Relaxed structures: Fm-3m ThN(100) on Fm-3m SrO(100)

1 cell of ThN(100) on 1 of SrO(100), with [01-1] along [011]; the film is strained by −0.2% and −0.2% in the plane and +0.4% along its normal. The learned potential PET-MAD placed the film on the substrate, for up to three pairs of terminations. DFT then relaxed up to 6 Å on each side of the interface, with the rest of the substrate held and the rest of the film rigid, and the same atoms of each slab alone.

The interface (5 N, 7 O, 7 Sr and 5 Th atoms), relaxed in r2SCAN+rVV10:
24
Lattice="3.6408 0 0 0 3.6408 0 0 0 43.2" pbc="T T F"
Sr 3.64 0 7.536
O 1.819 1.816 7.606
O 3.639 0.001 10.087
Sr 1.821 1.822 10.086
Sr 0 0 12.667
O 1.82 1.82 12.667
O 0 0 15.242
Sr 1.82 1.82 15.242
Sr 0 0 17.816
O 1.82 1.82 17.816
Sr 1.823 1.819 20.375
O 0.002 3.64 20.38
Sr 0.004 3.639 22.935
O 1.825 1.819 23.03
N 0.005 3.639 25.527
Th 1.826 1.818 25.577
N 1.826 1.818 28.124
Th 0.005 3.638 28.139
Th 1.827 1.819 30.696
N 0.006 3.639 30.696
Th 0.008 3.637 33.203
N 1.83 1.819 33.342
N 0.011 0.001 35.656
Th 1.829 1.815 35.725

The strained slab of Fm-3m ThN(100) alone (5 N and 5 Th atoms), relaxed in r2SCAN+rVV10:
10
Lattice="3.6408 0 0 0 3.6408 0 0 0 24" pbc="T T F"
Th 1.833 1.816 6.932
N 0.012 3.636 6.932
N 1.833 1.816 9.319
Th 0.013 3.637 9.488
Th 1.833 1.816 11.999
N 0.013 3.636 11.999
Th 0.015 3.634 14.506
N 1.836 1.817 14.646
Th 1.835 1.813 17.029
N 0.018 3.64 16.96
